Relaxed surfaces of Nd2Ti2O7 (Fd-3m)

Miller indices refer to the conventional cell with roughly a = 10.3 Å. A slab's termination, or an adsorbate's site, needn't be the most stable one. Unless it was free, the lattice is the bulk crystal's, which may come from another functional.

A (331) slab (20 Nd, 70 O and 20 Ti atoms), relaxed in r2SCAN with the first 43 atoms held:
110
Lattice="7.3003 0 0 3.6501 15.9106 0 0 0 27.8423" pbc="T T F"
O 3.281 2.597 12.032
O 7.67 2.597 12.032
O 5.475 8.464 12.145
O 1.825 7.955 12.265
O 3.281 13.314 12.497
O 7.67 13.314 12.497
O 4.02 0.085 12.624
O 6.931 0.085 12.624
Nd 3.65 6.699 12.561
Nd 7.3 6.699 12.561
Nd 5.475 14.655 12.561
Ti 9.125 14.655 12.561
O 5.475 5.443 12.857
O 1.825 4.934 12.977
O 4.02 10.801 13.089
O 6.931 10.801 13.089
O 5.475 2.422 13.569
Ti 3.65 1.675 13.745
Ti 7.3 1.675 13.745
Ti 5.475 9.63 13.745
Nd 9.125 9.63 13.745
O 1.825 0.927 13.921
O 4.02 8.459 14.401
O 6.931 8.459 14.401
O 9.125 14.326 14.513
O 5.475 13.817 14.633
O 3.281 3.265 14.866
O 7.67 3.265 14.866
Ti 1.825 4.606 14.929
Nd 5.475 4.606 14.929
Nd 3.65 12.561 14.929
Nd 7.3 12.561 14.929
O 3.281 5.947 14.993
O 7.67 5.947 14.993
O 9.125 11.305 15.225
O 5.475 10.796 15.345
O 4.02 0.753 15.458
O 6.931 0.753 15.458
O 9.125 8.284 15.937
Ti 3.65 7.537 16.114
Ti 7.3 7.537 16.114
Nd 5.475 15.492 16.114
Ti 9.125 15.492 16.114
O 3.321 1.992 7.673
O 7.63 1.992 7.673
Nd 5.475 3.413 7.741
O 3.256 4.564 7.889
O 7.694 4.564 7.889
Ti 1.825 3.023 8.017
O 7.607 14.749 8.376
O 10.644 14.749 8.376
O 1.825 6.676 9.026
O 5.475 5.268 9.124
Nd 5.475 13.464 9.099
Ti 9.125 13.961 9.149
Ti 3.539 5.797 9.238
Ti 7.412 5.797 9.238
O 5.475 2.221 9.637
Nd 3.642 0.744 9.682
Nd 7.309 0.744 9.682
O 1.825 2.561 9.794
O 3.2 12.595 9.751
O 7.75 12.595 9.751
O 4.06 7.495 10.029
O 6.89 7.495 10.029
Nd 9.125 8.892 10.115
O 4.042 10.064 10.272
O 6.908 10.064 10.272
O 5.475 15.342 10.306
Ti 5.475 8.848 10.396
O 9.125 15.152 10.534
O 3.308 4.91 10.801
O 7.643 4.91 10.801
O 5.475 12.439 11.169
Ti 3.608 11.715 11.336
Ti 7.342 11.715 11.336
Nd 5.475 3.599 11.46
Ti 1.825 3.653 11.559
O 9.125 10.891 11.553
O 5.475 6.817 16.252
O 3.419 14.259 16.743
O 7.531 14.259 16.743
O 1.825 4.232 16.791
O 5.475 3.704 16.965
O 3.998 9.128 17.246
O 6.952 9.128 17.246
Nd 3.574 2.508 17.283
Nd 7.376 2.508 17.283
Nd 9.125 10.299 17.37
O 3.887 11.76 17.444
O 7.063 11.76 17.444
Ti 5.475 10.269 17.502
O 5.475 0.627 17.591
O 1.825 1.142 17.685
O 3.314 6.637 17.755
O 7.636 6.637 17.755
Ti 3.647 13.312 18.26
Ti 7.304 13.312 18.26
Nd 5.475 5.4 18.514
Ti 1.825 5.264 18.65
O 5.475 13.738 18.667
O 9.125 13.188 18.834
O 3.358 4.229 18.961
O 7.593 4.229 18.961
O 5.475 9.973 19.236
Nd 3.598 8.147 19.523
Nd 7.352 8.147 19.523
O 9.125 9.608 19.465
O 1.825 6.627 19.963
O 5.475 7.027 20.09
